Relaxed structures: P31c Ge3N4(10-10) on I-42d ZnCN2(110)

2 cells of Ge3N4(10-10) on 3 of ZnCN2(110), with [1-213] along [1-13]; the film is strained by +3.6% and −0.4% in the plane and −0.9% along its normal. The learned potential PET-MAD placed the film on the substrate, for up to three pairs of terminations. DFT then relaxed up to 6 Å on each side of the interface, with the rest of the substrate held and the rest of the film rigid, and the same atoms of each slab alone.

The interface (36 C, 72 Ge, 168 N and 36 Zn atoms), relaxed in r2SCAN+rVV10:
312
Lattice="8.1738 6.1467 0 -8.1738 6.1467 0 0 0 51.84" pbc="T T F"
N -1.748 1.429 6.738
N -4.473 7.576 6.738
N 0.976 7.576 6.738
C -0.652 1.826 6.966
C -3.377 7.973 6.966
C 2.072 7.973 6.966
N 0.507 2.255 7.174
N -2.217 8.402 7.174
N 3.232 8.402 7.174
N -6.383 5.273 7.489
N -0.934 5.273 7.489
N 4.515 5.273 7.489
Zn -4.847 4.112 7.554
Zn 0.602 4.112 7.554
Zn -6.132 7.299 7.614
Zn -0.683 7.299 7.614
Zn 4.766 7.299 7.614
Zn -2.123 10.259 7.554
C -2.055 4.938 7.843
C 3.395 4.937 7.843
C 0.67 11.084 7.843
N -3.16 4.678 8.28
N 2.289 4.678 8.28
N -0.436 10.825 8.28
N -5.931 7.565 9.668
N -0.481 7.565 9.668
N 4.968 7.565 9.668
C -4.813 7.284 10.063
C 0.636 7.284 10.063
C 6.085 7.284 10.063
Zn -3.405 4.971 10.263
Zn 2.045 4.971 10.263
Zn -0.68 11.118 10.263
N -0.967 0.795 10.417
N -3.692 6.941 10.417
N 1.757 6.941 10.417
N -5.021 3.847 10.512
N 0.428 3.847 10.512
N -2.296 9.993 10.512
Zn 0.665 1.841 10.756
Zn -2.06 7.987 10.756
Zn 3.389 7.987 10.756
C -0.679 4.223 10.873
C 4.77 4.223 10.873
C 2.046 10.37 10.873
N -1.782 4.548 11.275
N 3.667 4.548 11.275
N 0.943 10.694 11.275
N 0.929 1.614 12.743
N -1.796 7.761 12.743
N 3.654 7.761 12.743
C 2.043 1.948 13.129
C -0.681 8.095 13.129
C 4.768 8.095 13.129
Zn -2.043 4.331 13.261
Zn 3.406 4.331 13.261
Zn 0.681 10.477 13.261
N -2.291 2.333 13.463
N -5.016 8.48 13.463
N 0.433 8.48 13.463
N -3.654 5.407 13.618
N 1.796 5.407 13.618
N -0.929 11.553 13.618
Zn -0.681 1.258 13.819
Zn -3.406 7.404 13.819
Zn 2.043 7.404 13.819
C -4.768 5.022 13.952
C 0.681 5.022 13.952
C 6.13 5.022 13.952
N -5.883 4.688 14.337
N -0.433 4.688 14.337
N 5.016 4.688 14.337
N -0.433 1.459 15.817
N -3.158 7.606 15.817
N 2.291 7.606 15.817
C 0.681 1.125 16.202
C -2.043 7.272 16.202
C 3.406 7.272 16.202
Zn -6.13 4.889 16.334
Zn -0.681 4.889 16.334
Zn 4.768 4.889 16.334
N -6.378 6.887 16.536
N -0.929 6.887 16.536
N 4.52 6.887 16.536
N -2.291 3.813 16.691
N 3.158 3.813 16.691
N 0.433 9.96 16.691
Zn -2.043 1.816 16.893
Zn -4.768 7.963 16.893
Zn 0.681 7.962 16.893
C -3.406 4.198 17.025
C 2.043 4.198 17.025
C -0.681 10.345 17.025
N -4.52 4.532 17.41
N 0.929 4.532 17.41
N -1.796 10.679 17.41
N -1.827 1.618 18.922
N -4.477 7.721 18.875
N 0.969 7.778 18.879
C -0.694 1.936 19.263
C -3.371 8.042 19.293
C 2.078 8.098 19.287
Zn -4.78 4.319 19.389
Zn 0.647 4.309 19.366
Zn -2.055 10.429 19.392
N 0.438 2.308 19.549
N -6.433 5.351 19.711
N -2.268 8.428 19.663
N 3.181 8.477 19.66
N -0.884 5.448 19.813
N 4.566 5.416 19.862
Zn -6.127 7.353 19.904
C 3.437 5.016 20.097
C -2.034 5.111 20.058
Zn 4.785 7.441 20.122
Zn -0.59 7.461 20.081
C 0.657 11.08 20.084
N 2.302 4.652 20.38
N -3.182 4.845 20.39
N -0.434 10.693 20.492
N -5.879 7.539 21.856
N 0.146 7.655 21.919
N 5.177 7.641 22.102
Zn 1.945 4.375 22.264
Zn -3.32 5.164 22.36
C -4.787 7.236 22.359
C 6.264 7.153 22.391
Zn -0.68 10.829 22.462
C 0.819 6.921 22.564
N 7.337 6.661 22.705
N 0.291 3.514 22.805
N -4.873 3.805 22.851
N -3.726 6.965 22.88
Zn 0.743 1.623 23.022
C -0.852 3.875 23.052
N -2.35 9.941 23.053
C 2.222 10.402 23.082
C 4.622 3.763 23.179
N 1.573 6.11 23.192
N -1.991 4.173 23.339
N 3.403 3.644 23.405
N 1.122 10.94 23.378
Zn -3.327 2.667 23.731
Zn -2.168 8.752 24.739
N 1.542 1.526 25.03
Ge -6.89 5.689 25.033
Ge 1.378 5.953 25.017
Ge 2.909 2.906 25.131
N 1.675 7.675 25.569
N 4.547 8.47 25.58
N -0.365 6.103 25.74
N 2.155 4.474 25.806
N 7.818 6.046 25.816
N -3.704 8.528 25.826
N -5.82 4.563 25.927
N -0.781 9.255 25.942
Ge 2.888 8.903 26.003
N -0.991 3.029 26.178
Ge 0.125 1.632 26.36
Ge 0.082 7.787 26.48
Ge -0.762 4.724 26.898
Ge -0.84 10.784 26.939
Ge -2.661 2.785 27.062
Ge -3.304 9.016 27.552
N -2.432 4.602 27.692
Ge 2.27 4.638 27.672
N 5.682 4.565 27.76
Ge -5.93 4.697 27.762
N 3.068 9.158 27.907
N 0.612 1.596 28.151
N 3.171 3.134 28.236
N 0.545 4.693 28.208
N -5.03 6.197 28.248
N 3.136 6.181 28.176
N 0.515 7.726 28.242
N 0.489 10.817 28.226
N 5.84 7.555 28.325
N -2.44 7.599 28.428
Ge -3.261 5.919 28.701
Ge 4.898 5.974 28.706
Ge 2.268 7.723 28.76
Ge -5.864 7.76 28.782
Ge -0.791 1.595 29.345
Ge -0.867 7.748 29.393
Ge 0.166 4.681 29.972
Ge 0.149 10.822 29.992
N -0.76 3.126 30.408
N -0.779 6.198 30.4
N 7.395 6.198 30.4
N -0.76 9.273 30.408
N -3.562 5.594 30.521
N 4.612 5.594 30.521
N -5.864 7.624 30.599
N 2.31 7.624 30.599
N 1.749 4.55 30.918
N 1.749 10.697 30.918
Ge -5.242 5.965 31.19
Ge 2.932 5.965 31.19
Ge -2.135 5.967 31.633
Ge 6.038 5.967 31.633
Ge 1.951 2.892 31.755
Ge 1.951 9.038 31.755
Ge -1.156 2.891 32.197
Ge -1.156 9.038 32.197
N -2.34 7.625 32.468
N 5.834 7.625 32.468
N -1.774 4.552 32.787
N -1.774 10.698 32.787
N 0.526 2.519 32.865
N 0.526 8.666 32.865
N 3.31 3.127 32.985
N -4.845 6.199 32.978
N 3.329 6.199 32.978
N 3.31 9.273 32.985
Ge -3.917 7.753 33.422
Ge 4.257 7.753 33.422
Ge -4.94 4.68 34.016
Ge 3.234 4.68 34.016
Ge -1.825 4.678 34.627
Ge -1.825 10.825 34.627
Ge 0.778 2.884 34.655
Ge 0.778 9.031 34.655
N 1.612 4.543 34.896
N 1.612 10.69 34.896
N -0.97 3.123 35.203
N -3.556 4.674 35.213
N 4.618 4.674 35.213
N -0.969 6.198 35.223
N 7.205 6.198 35.223
N -3.557 7.747 35.214
N 4.617 7.747 35.214
N -0.97 9.27 35.203
N 1.613 1.47 35.533
N 1.613 7.617 35.533
Ge -1.826 1.605 35.799
Ge -7.395 5.958 35.773
Ge 0.779 5.958 35.773
Ge -1.826 7.751 35.799
Ge -4.938 7.752 36.413
Ge 3.236 7.752 36.413
Ge -3.916 4.679 37.005
Ge 4.257 4.679 37.005
N 3.326 3.126 37.448
N -4.866 6.198 37.44
N 3.308 6.198 37.44
N 3.326 9.273 37.448
N -1.777 1.477 37.639
N 0.525 5.594 37.561
N -1.777 7.624 37.639
N 0.525 11.741 37.561
N -2.338 4.55 37.959
N 5.836 4.55 37.959
Ge -1.155 5.965 38.23
Ge 7.018 5.965 38.23
Ge -6.222 5.967 38.673
Ge 1.952 5.967 38.673
Ge -2.136 2.892 38.795
Ge -2.136 9.038 38.795
Ge 2.931 2.891 39.237
Ge 2.931 9.038 39.237
N 1.747 1.478 39.508
N 1.747 7.625 39.508
N -5.861 4.552 39.827
N 2.313 4.552 39.827
N -3.561 8.666 39.906
N 4.613 8.666 39.906
N -0.777 3.127 40.026
N -0.758 6.199 40.019
N 7.416 6.199 40.019
N -0.777 9.273 40.026
Ge 0.148 1.608 40.422
Ge 0.148 7.755 40.422
Ge -0.851 4.667 41.052
Ge -0.851 10.814 41.052
Ge -3.277 2.872 41.735
Ge -5.912 4.643 41.662
Ge 2.261 4.643 41.662
Ge -3.277 9.019 41.735
N -2.388 4.495 42.06
N 5.786 4.495 42.06
N 0.51 1.613 42.183
N 3.116 3.087 42.213
N 0.535 4.609 42.22
N 0.51 7.759 42.183
N 3.116 9.234 42.213
N 0.535 10.756 42.22
N -5.138 6.049 42.574
N 3.036 6.049 42.574
Ge -5.929 7.705 42.651
N -2.502 7.656 42.713
Ge 2.245 7.705 42.651
N 5.671 7.656 42.713
Ge -0.828 1.627 43.44
Ge -2.725 5.826 43.392
Ge 5.449 5.826 43.392
Ge -0.828 7.774 43.44
Ge 0.027 4.742 43.979
Ge 0.027 10.888 43.979
N -1.028 6.136 44.226
N 7.146 6.136 44.226
Ge -5.213 5.76 44.526
Ge 2.961 5.759 44.526
N -0.361 2.986 44.623
N -5.909 7.561 44.575
N 2.264 7.561 44.575
N -0.361 9.133 44.623
N -3.593 5.294 44.869
N 4.581 5.294 44.869
Ge 1.388 2.841 45.112
N 1.59 4.648 45.051
Ge 1.388 8.988 45.112
N 1.59 10.795 45.051

The strained slab of P31c Ge3N4(10-10) alone (72 Ge and 96 N atoms), relaxed in r2SCAN+rVV10:
168
Lattice="8.1738 6.1467 0 -8.1738 6.1467 0 0 0 33.6" pbc="T T F"
Ge -6.777 5.903 6.879
Ge 1.396 5.903 6.879
N 1.611 1.555 6.982
N 1.611 7.702 6.982
N -3.564 8.364 7.129
N 4.611 8.364 7.129
N -5.909 4.469 7.423
N 2.265 4.469 7.423
N -0.347 6.056 7.399
N 7.827 6.056 7.399
Ge 2.982 2.678 7.468
Ge 2.982 8.824 7.468
N -1.032 3.053 7.781
N -1.033 9.2 7.781
Ge 0.036 1.667 8.018
Ge 0.036 7.814 8.018
Ge -2.726 2.751 8.624
Ge -0.823 4.692 8.562
Ge -2.726 8.898 8.624
Ge -0.823 10.839 8.562
Ge -5.924 4.636 9.335
N -2.488 4.578 9.309
Ge 2.25 4.636 9.335
N 5.686 4.578 9.309
N 3.037 2.975 9.426
N 3.037 9.121 9.426
N 0.543 1.546 9.78
N 0.518 4.696 9.822
N -5.047 6.157 9.801
N 3.126 6.157 9.801
N 0.542 7.693 9.78
N 0.518 10.843 9.822
N -2.372 7.557 9.941
N 5.802 7.557 9.941
Ge -3.267 5.94 10.275
Ge 4.906 5.94 10.275
Ge -5.906 7.713 10.344
Ge 2.268 7.713 10.344
Ge -0.841 1.592 10.953
Ge -0.841 7.739 10.953
Ge 0.154 4.68 11.581
Ge 0.154 10.827 11.581
N -0.756 3.126 11.991
N -0.775 6.197 11.983
N 7.399 6.197 11.983
N -0.756 9.272 11.991
N -3.557 5.594 12.104
N 4.617 5.594 12.104
N -5.859 7.624 12.182
N 2.315 7.624 12.182
N 1.753 4.55 12.502
N 1.753 10.696 12.502
Ge -5.238 5.964 12.773
Ge 2.936 5.964 12.773
Ge -2.131 5.966 13.216
Ge 6.043 5.966 13.216
Ge 1.955 2.891 13.338
Ge 1.955 9.038 13.338
Ge -1.151 2.891 13.78
Ge -1.151 9.037 13.78
N -2.335 7.625 14.051
N 5.838 7.625 14.051
N 0.53 2.519 14.449
N -1.77 4.551 14.37
N 0.53 8.665 14.449
N -1.77 10.698 14.37
N 3.314 3.126 14.568
N -4.841 6.199 14.562
N 3.333 6.199 14.562
N 3.314 9.273 14.568
Ge -3.912 7.752 15.006
Ge 4.261 7.752 15.006
Ge -4.936 4.679 15.599
Ge 3.238 4.679 15.599
Ge 0.782 2.884 16.238
Ge -1.821 4.678 16.211
Ge 0.782 9.03 16.238
Ge -1.821 10.824 16.211
N 1.617 4.542 16.479
N 1.617 10.689 16.479
N -0.965 3.123 16.786
N -3.551 4.673 16.797
N 4.622 4.673 16.797
N -0.965 6.198 16.806
N 7.209 6.198 16.806
N -3.552 7.746 16.797
N 4.621 7.746 16.797
N -0.965 9.27 16.786
N 1.618 1.47 17.116
N 1.618 7.617 17.116
Ge -1.822 1.604 17.382
Ge -7.391 5.957 17.357
Ge 0.783 5.957 17.357
Ge -1.822 7.751 17.382
Ge -4.934 7.751 17.996
Ge 3.24 7.751 17.996
Ge -3.912 4.678 18.588
Ge 4.262 4.678 18.588
N 3.331 3.126 19.032
N -4.862 6.197 19.023
N 3.312 6.197 19.023
N 3.331 9.272 19.032
N 0.53 5.594 19.145
N 0.53 11.74 19.145
N -1.772 1.477 19.222
N -1.772 7.624 19.222
N -2.334 4.55 19.542
N 5.84 4.55 19.542
Ge -1.151 5.964 19.814
Ge 7.023 5.964 19.814
Ge -6.218 5.966 20.256
Ge 1.956 5.966 20.256
Ge -2.132 2.892 20.379
Ge -2.132 9.038 20.379
Ge 2.936 2.891 20.821
Ge 2.936 9.037 20.821
N 1.751 1.478 21.091
N 1.751 7.625 21.091
N -5.857 4.551 21.41
N 2.317 4.551 21.41
N -3.557 8.665 21.489
N 4.617 8.665 21.489
N -0.773 3.126 21.609
N -0.754 6.199 21.602
N 7.42 6.199 21.602
N -0.773 9.273 21.609
Ge 0.152 1.608 22.005
Ge 0.152 7.755 22.005
Ge -0.846 4.667 22.635
Ge -0.846 10.814 22.635
Ge -5.908 4.643 23.245
Ge 2.265 4.643 23.245
Ge -3.272 2.872 23.318
Ge -3.272 9.018 23.318
N -2.384 4.494 23.644
N 5.79 4.494 23.644
N 0.514 1.612 23.766
N 3.121 3.087 23.796
N 0.539 4.609 23.803
N 0.514 7.759 23.766
N 3.12 9.233 23.796
N 0.539 10.755 23.803
N -5.133 6.048 24.158
N 3.04 6.048 24.158
Ge -5.925 7.705 24.235
Ge 2.249 7.704 24.235
N -2.498 7.656 24.296
N 5.676 7.656 24.296
Ge -0.824 1.627 25.023
Ge -2.72 5.825 24.975
Ge 5.453 5.825 24.975
Ge -0.824 7.773 25.023
Ge 0.032 4.741 25.562
Ge 0.032 10.888 25.562
N -1.024 6.135 25.809
N 7.15 6.135 25.809
Ge -5.209 5.759 26.109
Ge 2.965 5.759 26.109
N -0.357 2.986 26.206
N -5.905 7.561 26.158
N 2.269 7.561 26.158
N -0.357 9.132 26.206
N -3.589 5.294 26.453
N 4.585 5.294 26.453
N 1.594 4.648 26.634
N 1.594 10.794 26.634
Ge 1.392 2.841 26.695
Ge 1.392 8.988 26.695
